Relaxed structures from a DFT study of a free-standing (100) film of 8 cation layers cut from rock salt (Fm-3m) MgO; 2×2 cell, with 2 HF taken up on each face per 35 Å² cell

They can include metastable forms, forms that only their symmetry keeps from distorting, and reference structures, such as a clean host or a free molecule. Many lattices were held, and may come from another functional. Learned potentials proposed many of the starting structures, and made any amorphous part.

A film (4 F, 4 H, 32 Mg and 32 O atoms), relaxed in r2SCAN+rVV10:
72
Lattice="5.9211 0 0 0 5.9211 0 0 0 34.3" pbc="T T F"
H 4.213 4.194 7.011
H 4.115 5.744 7.546
F 4.18 1.274 7.76
O 3.998 4.754 7.759
Mg 4.517 1.565 9.595
Mg 4.509 4.386 9.685
O 0.075 0.007 9.815
Mg 1.445 1.554 9.849
O 0.028 2.977 9.823
F 2.919 0.012 9.918
O 2.935 2.971 9.855
Mg 1.448 4.39 9.852
Mg 5.919 0.015 11.882
O 1.499 1.481 11.919
O 4.444 1.477 11.894
Mg 2.988 2.967 11.894
Mg 5.911 2.967 11.91
O 1.5 4.462 11.92
O 4.442 4.466 11.885
Mg 2.984 0.015 11.99
O 0.009 0.011 14.007
O 2.974 0.011 14.025
Mg 1.487 1.494 14.007
Mg 4.456 1.493 14.008
O 0.008 2.972 14.002
O 2.975 2.972 14.006
Mg 1.487 4.449 14.005
Mg 4.456 4.451 14.008
Mg 0.012 0.012 16.101
Mg 2.973 0.011 16.106
O 1.491 1.494 16.102
O 4.454 1.493 16.104
Mg 0.011 2.973 16.105
Mg 2.973 2.973 16.101
O 1.491 4.452 16.102
O 4.454 4.452 16.103
O 0.012 0.012 18.196
O 2.974 0.012 18.198
Mg 1.493 1.494 18.195
Mg 4.454 1.493 18.199
O 0.012 2.975 18.198
O 2.975 2.975 18.198
Mg 1.492 4.454 18.199
Mg 4.454 4.454 18.195
Mg 0.01 0.013 20.292
Mg 2.978 0.012 20.295
O 1.492 1.494 20.275
O 4.457 1.494 20.293
Mg 0.01 2.976 20.292
Mg 2.979 2.978 20.293
O 1.491 4.456 20.294
O 4.458 4.456 20.298
Mg 1.483 1.5 22.311
O 0.024 0.03 22.415
O 2.966 0.026 22.38
Mg 4.469 1.5 22.418
O 0.023 2.962 22.406
O 2.968 2.966 22.381
Mg 1.478 4.451 22.407
Mg 4.477 4.453 22.39
F 1.547 1.497 24.383
O 1.532 4.457 24.446
Mg 3.019 5.876 24.448
O 4.391 1.492 24.484
Mg 3.022 3.04 24.451
O 4.438 4.462 24.476
Mg 5.878 5.871 24.614
Mg 5.87 3.05 24.705
O 0.462 0.317 26.541
F 0.278 2.759 26.54
H 0.343 1.308 26.754
H 0.248 5.677 27.289

A film (4 F, 4 H, 32 Mg and 32 O atoms), relaxed in r2SCAN+rVV10:
72
Lattice="5.9211 0 0 0 5.9211 0 0 0 34.2" pbc="T T F"
H 1.193 0.96 6.988
H 2.736 1.262 7.458
O 1.744 1.401 7.637
F 4.188 1.12 7.718
Mg 4.514 1.553 9.525
Mg 1.413 1.558 9.614
O 2.963 3.031 9.754
O 5.919 2.987 9.768
Mg 1.421 4.391 9.796
Mg 4.504 4.405 9.774
O 0.018 5.891 9.769
F 2.944 5.868 9.842
Mg 5.919 0.023 11.82
O 1.495 1.477 11.817
O 4.428 1.473 11.822
Mg 5.914 2.945 11.842
Mg 2.967 2.952 11.815
O 4.432 4.46 11.847
Mg 2.963 0.018 11.918
O 1.491 4.455 11.854
O 0.001 0.008 13.936
Mg 1.479 1.489 13.937
Mg 4.443 1.487 13.938
O 0 2.962 13.931
O 2.961 2.963 13.936
Mg 1.477 4.442 13.935
Mg 4.444 4.443 13.936
O 2.96 0.007 13.955
Mg 0 0.004 16.03
Mg 2.961 0.004 16.035
O 1.48 1.486 16.033
O 4.442 1.485 16.033
Mg 0 2.964 16.034
Mg 2.961 2.965 16.03
O 1.479 4.444 16.031
O 4.442 4.444 16.03
O 2.962 0.003 18.127
O 5.921 0.003 18.125
Mg 1.48 1.484 18.124
Mg 4.442 1.484 18.128
O 2.962 2.966 18.127
O 5.92 2.966 18.126
Mg 1.48 4.445 18.128
Mg 4.442 4.445 18.124
Mg 2.965 0.001 20.223
Mg 5.918 0.003 20.22
O 1.479 1.484 20.203
O 4.444 1.484 20.222
Mg 2.965 2.968 20.221
Mg 5.918 2.966 20.221
O 1.478 4.446 20.223
O 4.445 4.446 20.226
Mg 1.469 1.489 22.237
O 0.01 0.019 22.342
O 2.952 0.015 22.308
Mg 4.454 1.489 22.346
O 0.009 2.952 22.334
O 2.954 2.956 22.309
Mg 1.465 4.441 22.335
Mg 4.462 4.442 22.317
F 1.534 1.486 24.307
O 4.377 1.481 24.411
Mg 3.007 3.029 24.38
O 1.518 4.446 24.371
O 4.424 4.451 24.404
Mg 3.004 5.865 24.377
Mg 5.865 5.86 24.539
Mg 5.856 3.04 24.625
O 0.457 0.309 26.463
F 0.274 2.749 26.458
H 0.34 1.3 26.673
H 0.243 5.671 27.212

A film (4 F, 4 H, 32 Mg and 32 O atoms), relaxed in r2SCAN+rVV10:
72
Lattice="5.9211 0 0 0 5.9211 0 0 0 34.3" pbc="T T F"
H 4.213 1.737 6.999
H 4.113 0.187 7.537
O 3.995 1.178 7.748
F 4.177 4.657 7.754
Mg 4.513 4.366 9.587
Mg 4.504 1.546 9.674
O 0.071 0.004 9.804
Mg 1.443 1.541 9.84
O 0.024 2.955 9.812
O 2.93 2.96 9.844
Mg 1.44 4.377 9.837
F 2.914 5.92 9.907
O 1.495 1.469 11.908
O 4.437 1.465 11.873
Mg 2.982 2.965 11.882
Mg 5.906 2.964 11.898
O 1.493 4.45 11.907
O 4.438 4.454 11.882
Mg 5.914 5.917 11.87
Mg 2.978 5.916 11.977
O 0.002 0 13.995
O 2.968 0 14.013
Mg 1.481 1.483 13.993
Mg 4.449 1.481 13.995
O 0.001 2.96 13.99
O 2.969 2.96 13.994
Mg 1.481 4.438 13.995
Mg 4.45 4.439 13.996
Mg 0.004 0 16.089
Mg 2.965 0 16.094
O 1.484 1.481 16.09
O 4.446 1.481 16.091
Mg 0.004 2.961 16.093
Mg 2.965 2.961 16.089
O 1.484 4.439 16.088
O 4.446 4.44 16.091
Mg 1.484 1.481 18.186
Mg 4.445 1.481 18.181
O 0.005 2.962 18.185
O 2.964 2.962 18.185
Mg 1.484 4.44 18.183
Mg 4.445 4.44 18.187
O 0.006 5.92 18.184
O 2.964 5.92 18.185
Mg 0.008 0 20.278
Mg 2.961 0 20.28
O 1.483 1.481 20.279
O 4.448 1.481 20.26
Mg 0.007 2.961 20.279
Mg 2.961 2.962 20.282
O 1.482 4.441 20.287
O 4.448 4.441 20.283
Mg 4.461 1.476 22.3
O 2.976 0.02 22.371
O 5.917 0.019 22.39
Mg 1.471 1.476 22.407
O 2.978 2.941 22.367
O 5.916 2.942 22.401
Mg 1.463 4.447 22.373
Mg 4.463 4.447 22.393
F 4.418 1.485 24.431
Mg 2.919 3.029 24.429
O 1.509 4.437 24.427
O 4.401 4.438 24.415
Mg 2.917 5.853 24.44
O 1.541 1.487 24.493
Mg 0.069 3.026 24.601
Mg 0.078 5.848 24.709
O 5.587 3.205 26.588
F 5.746 5.752 26.569
H 5.641 4.197 26.776
H 0.067 2.702 27.301
